Relaxed structures: I-4 ZnIn2Se4(100) on Pm-3m PbTiO3(100)

1 cell of ZnIn2Se4(100) on 4 of PbTiO3(100), with [010] along [011]; the film is strained by −2.6% and −3.8% in the plane and +3.6% along its normal. The learned potential PET-MAD placed the film on the substrate, for up to three pairs of terminations. DFT then relaxed up to 6 Å on each side of the interface, with the rest of the substrate held and the rest of the film rigid, and the same atoms of each slab alone.

The interface (16 In, 60 O, 20 Pb, 32 Se, 20 Ti and 8 Zn atoms), relaxed in r2SCAN+rVV10:
156
Lattice="3.9296 3.9296 0 -7.8592 7.8592 0 0 0 60.48" pbc="T T F"
O 0.057 2.022 7.871
O -1.902 3.98 7.876
O 2.028 3.98 7.876
O -3.872 5.951 7.871
O 0.057 5.951 7.871
O -5.832 7.91 7.876
O -1.902 7.91 7.876
O -3.872 9.881 7.871
Ti 1.885 1.895 8.015
Ti -2.044 5.824 8.015
Ti 1.885 5.824 8.015
Ti -2.044 9.754 8.015
Pb -0.122 3.829 9.707
Pb 3.807 3.829 9.707
Pb -4.052 7.758 9.707
Pb -0.122 7.758 9.707
O -1.912 2.011 9.84
O -5.841 5.941 9.84
O -1.912 5.941 9.84
O -5.841 9.871 9.84
O 0.043 2.012 11.838
O -1.908 3.965 11.84
O 2.021 3.965 11.84
O -3.887 5.941 11.838
O 0.042 5.941 11.838
O -5.838 7.894 11.84
O -1.908 7.895 11.84
O -3.887 9.871 11.838
Ti 1.895 1.903 11.86
Ti -2.035 5.833 11.86
Ti 1.895 5.833 11.86
Ti -2.035 9.762 11.86
Pb 0 0 13.781
O -1.965 1.965 13.781
O 1.965 1.965 13.781
Pb -3.93 3.93 13.781
Pb 0 3.93 13.781
O -5.894 5.894 13.781
O -1.965 5.894 13.781
Pb -3.93 7.859 13.781
Ti -1.965 1.965 15.746
O 0 1.965 15.746
Ti 1.965 1.965 15.746
O -1.965 3.93 15.746
O 1.965 3.93 15.746
Ti -5.894 5.894 15.746
O -3.93 5.894 15.746
Ti -1.965 5.894 15.746
O 0 5.894 15.746
O -5.894 7.859 15.746
O -1.965 7.859 15.746
O -3.93 9.824 15.746
Pb 0 0 17.71
O -1.965 1.965 17.71
O 1.965 1.965 17.71
Pb -3.93 3.93 17.71
Pb 0 3.93 17.71
O -5.894 5.894 17.71
O -1.965 5.894 17.71
Pb -3.93 7.859 17.71
Ti -1.965 1.965 19.675
O 0 1.965 19.675
Ti 1.965 1.965 19.675
O -1.965 3.93 19.675
O 1.965 3.93 19.675
Ti -5.894 5.894 19.675
O -3.93 5.894 19.675
Ti -1.965 5.894 19.675
O 0 5.894 19.675
O -5.894 7.859 19.675
O -1.965 7.859 19.675
O -3.93 9.824 19.675
O 1.908 1.948 21.65
Pb -3.849 4.025 21.592
Pb 0.085 4.025 21.591
Pb -7.763 7.944 21.585
Pb -3.83 7.944 21.596
O 1.946 5.832 21.651
O -2.018 5.877 21.652
O -1.981 9.765 21.65
O -2.37 3.893 23.547
O -0.031 5.477 23.568
O -6.287 7.835 23.552
O -3.948 9.433 23.552
Ti -1.866 2.061 23.654
O -0.015 2.275 23.746
O 2.27 3.915 23.735
Ti -5.802 6.001 23.669
Ti -1.875 5.982 23.671
O -3.948 6.176 23.734
O -1.67 7.834 23.744
Ti -5.78 9.92 23.65
Pb -3.62 4.045 25.52
Pb 0.159 4.237 25.532
O -1.85 5.596 25.519
O 1.696 6.006 25.512
Pb -7.547 8.037 25.535
O -5.767 9.559 25.507
O -2.237 9.961 25.528
Pb -3.783 8.197 25.567
Se -4.033 5.925 28.419
Se -4.422 10.074 28.468
In -2.275 10.043 29.755
In -2.714 6.112 30.517
Zn -5.612 9.927 30.451
Se 1.791 4.214 31.465
Se -2.217 3.825 31.572
Se -5.858 7.927 31.698
Se -2.213 8.218 31.787
In 3.791 4.047 33.135
In -0.168 4.064 33.148
Zn -0.192 7.989 33.139
Se -4.094 6.162 34.421
Se -4.209 9.732 34.545
Se 0.042 6.13 34.684
Se -0.316 2.084 34.807
Zn 1.768 2.108 36.089
In -2.125 6.014 36.087
In -2.144 9.958 36.098
Se 1.792 4.183 37.38
Se -2.24 3.857 37.505
Se -5.852 8.094 37.639
Se -2.281 7.979 37.762
In 3.769 4.049 39.043
Zn -0.197 8.002 39.044
In -0.179 4.063 39.053
Se -4.102 6.148 40.336
Se -4.205 9.751 40.46
Se 0.042 6.13 40.595
Se -0.316 2.084 40.718
Zn 1.768 2.108 42
In -2.125 6.014 41.999
In -2.144 9.958 42.009
Se 1.792 4.183 43.291
Se -2.24 3.857 43.416
Se -5.852 8.094 43.55
Se -2.281 7.979 43.673
In 3.769 4.049 44.954
In -0.179 4.063 44.965
Zn -0.197 8.002 44.956
Se -4.102 6.148 46.247
Se -4.205 9.751 46.372
Se 0.042 6.13 46.506
Se -0.316 2.084 46.629
Zn 1.788 2.12 47.91
In -2.133 5.98 47.915
In -2.145 9.946 47.909
Se 1.562 4.141 49.264
Se -2.113 3.852 49.37
Se -5.832 8.074 49.47
Se -2.308 7.981 49.581
In -0.253 0.689 50.54
Zn -0.186 7.517 50.631
In -0.276 4.169 51.281
Se -0.019 1.999 52.63
Se -0.263 6.299 52.59

The strained slab of I-4 ZnIn2Se4(100) alone (16 In, 32 Se and 8 Zn atoms), relaxed in r2SCAN+rVV10:
56
Lattice="3.9296 3.9296 0 -7.8592 7.8592 0 0 0 38.4" pbc="T T F"
Se -4 5.837 7.091
Se -4.371 10.039 7.131
In -2.237 10.035 8.423
Zn -5.568 9.921 9.103
In -2.692 6.098 9.179
Se 1.812 4.196 10.143
Se -2.203 3.816 10.254
Se -5.835 7.922 10.365
Se -2.204 8.201 10.457
In -0.15 4.049 11.821
In 3.817 4.034 11.805
Zn -0.184 7.974 11.811
Se -4.078 6.147 13.095
Se -4.191 9.719 13.219
Se 0.06 6.115 13.356
Se -0.298 2.07 13.479
Zn 1.785 2.093 14.761
In -2.108 5.999 14.76
In -2.126 9.943 14.77
Se 1.81 4.168 16.052
Se -2.222 3.842 16.177
Se -5.835 8.08 16.312
Se -2.263 7.964 16.435
In -0.162 4.049 17.726
In 3.787 4.034 17.715
Zn -0.18 7.987 17.717
Se -4.085 6.133 19.008
Se -4.187 9.736 19.133
Se 0.06 6.115 19.267
Se -0.298 2.07 19.39
Zn 1.785 2.093 20.672
In -2.108 5.999 20.671
In -2.126 9.943 20.681
Se 1.81 4.168 21.963
Se -2.222 3.842 22.088
Se -5.835 8.08 22.223
Se -2.263 7.964 22.346
In -0.162 4.049 23.637
In 3.787 4.034 23.626
Zn -0.18 7.987 23.628
Se -4.085 6.133 24.919
Se -4.187 9.736 25.044
Se 0.06 6.115 25.178
Se -0.298 2.07 25.301
Zn 1.805 2.105 26.582
In -2.115 5.965 26.587
In -2.127 9.931 26.581
Se 1.58 4.126 27.936
Se -2.096 3.837 28.043
Se -5.815 8.059 28.142
Se -2.29 7.966 28.253
In -0.235 0.675 29.212
Zn -0.168 7.503 29.303
In -0.259 4.154 29.954
Se -0.001 1.985 31.303
Se -0.246 6.284 31.262

The interface (16 In, 60 O, 20 Pb, 32 Se, 20 Ti and 8 Zn atoms), relaxed in r2SCAN+rVV10:
156
Lattice="3.9296 3.9296 0 -7.8592 7.8592 0 0 0 57.6" pbc="T T F"
O 1.829 1.958 6.637
O -2.101 5.888 6.637
O 1.829 5.888 6.637
O -2.101 9.817 6.637
Pb -3.491 3.977 6.651
Pb 0.438 3.977 6.651
Pb -7.421 7.907 6.651
Pb -3.491 7.907 6.651
Ti -1.837 1.986 8.511
O -2.087 3.921 8.52
O 1.842 3.921 8.52
Ti -5.766 5.916 8.511
Ti -1.837 5.916 8.511
O -6.017 7.851 8.52
O -2.087 7.851 8.52
Ti -5.766 9.846 8.511
O -0.039 1.934 8.558
O -3.969 5.864 8.558
O -0.039 5.864 8.558
O -3.969 9.793 8.558
O 1.879 1.951 10.533
O -2.051 5.88 10.533
O 1.879 5.88 10.533
O -2.051 9.81 10.533
Pb -3.72 3.962 10.566
Pb 0.21 3.962 10.566
Pb -7.649 7.891 10.566
Pb -3.72 7.891 10.566
Ti -1.965 1.965 12.494
O 0 1.965 12.494
Ti 1.965 1.965 12.494
O -1.965 3.93 12.494
O 1.965 3.93 12.494
Ti -5.894 5.894 12.494
O -3.93 5.894 12.494
Ti -1.965 5.894 12.494
O 0 5.894 12.494
O -5.894 7.859 12.494
O -1.965 7.859 12.494
O -3.93 9.824 12.494
Pb 0 0 14.459
O -1.965 1.965 14.459
O 1.965 1.965 14.459
Pb -3.93 3.93 14.459
Pb 0 3.93 14.459
O -5.894 5.894 14.459
O -1.965 5.894 14.459
Pb -3.93 7.859 14.459
Ti -1.965 1.965 16.424
O 0 1.965 16.424
Ti 1.965 1.965 16.424
O -1.965 3.93 16.424
O 1.965 3.93 16.424
Ti -5.894 5.894 16.424
O -3.93 5.894 16.424
Ti -1.965 5.894 16.424
O 0 5.894 16.424
O -5.894 7.859 16.424
O -1.965 7.859 16.424
O -3.93 9.824 16.424
Pb 0 0 18.388
O -1.965 1.965 18.388
O 1.965 1.965 18.388
Pb -3.93 3.93 18.388
Pb 0 3.93 18.388
O -5.894 5.894 18.388
O -1.965 5.894 18.388
Pb -3.93 7.859 18.388
O -0.035 1.887 20.339
Ti -1.922 2.046 20.306
Ti 2.032 2.034 20.299
O -1.975 3.891 20.327
O 1.908 3.892 20.319
Ti -5.806 5.943 20.334
O -3.959 5.851 20.313
Ti -1.913 5.971 20.338
O -2.021 7.834 20.341
O -3.968 9.813 20.347
O -0.031 5.85 20.351
O -5.947 7.831 20.354
O 1.9 1.97 22.336
O -2.024 5.814 22.327
O 1.97 5.787 22.323
Pb -7.733 7.948 22.267
O -2.028 9.823 22.349
Pb 0.038 4.061 22.416
Pb -3.804 7.974 22.541
Pb -3.872 4.041 22.621
Ti -1.837 1.966 24.138
Ti 2.011 2.085 24.147
O -2.04 3.841 24.242
Ti -1.879 5.96 24.19
Ti -5.867 6.07 24.219
O -2.013 7.784 24.218
O -0.028 1.927 24.341
O -4.005 5.845 24.314
O -0.048 5.838 24.257
O -5.932 7.864 24.33
O -3.987 9.781 24.279
O 1.901 3.906 24.389
Se -1.898 4.992 26.873
Se -2.236 9.151 26.925
In -4.019 5.716 28.125
In -0.532 5.79 28.817
Zn -3.509 9.63 28.807
Se -3.922 11.746 29.808
Se -0.063 3.492 29.927
Se -3.757 7.577 30.011
Se -0.099 7.834 30.193
Zn -1.971 3.691 31.482
In 1.964 3.701 31.501
In -5.86 7.601 31.496
Se -1.948 5.793 32.774
Se -2.064 9.357 32.897
Se -1.736 1.832 33.035
Se -6.023 9.575 33.158
In 0.027 5.645 34.439
In -3.922 5.66 34.449
Zn -3.94 9.598 34.44
Se -3.915 11.674 35.731
Se -0.088 3.488 35.856
Se -3.701 7.726 35.991
Se -0.129 7.61 36.114
Zn -1.975 3.704 37.396
In 1.973 3.695 37.405
In -5.868 7.61 37.394
Se -1.95 5.78 38.687
Se -2.053 9.383 38.812
Se -1.736 1.832 38.946
Se -6.023 9.575 39.069
In 0.027 5.645 40.35
In -3.922 5.66 40.36
Zn -3.94 9.598 40.351
Se -3.915 11.674 41.642
Se -0.088 3.488 41.767
Se -3.701 7.726 41.902
Se -0.129 7.61 42.025
Zn -1.975 3.704 43.307
In 1.973 3.695 43.316
In -5.868 7.61 43.305
Se -1.95 5.78 44.598
Se -2.053 9.383 44.723
Se -1.736 1.832 44.857
Se -6.023 9.575 44.98
In -3.922 5.648 46.26
In 0.019 5.611 46.266
Zn -3.92 9.611 46.261
Se 3.714 3.773 47.615
Se 0.039 3.484 47.721
Se -3.68 7.705 47.821
Se -0.156 7.613 47.932
In -5.96 8.18 48.891
Zn -1.963 3.219 48.982
In 1.876 3.801 49.633
Se 1.888 5.93 50.941
Se -5.726 9.49 50.982
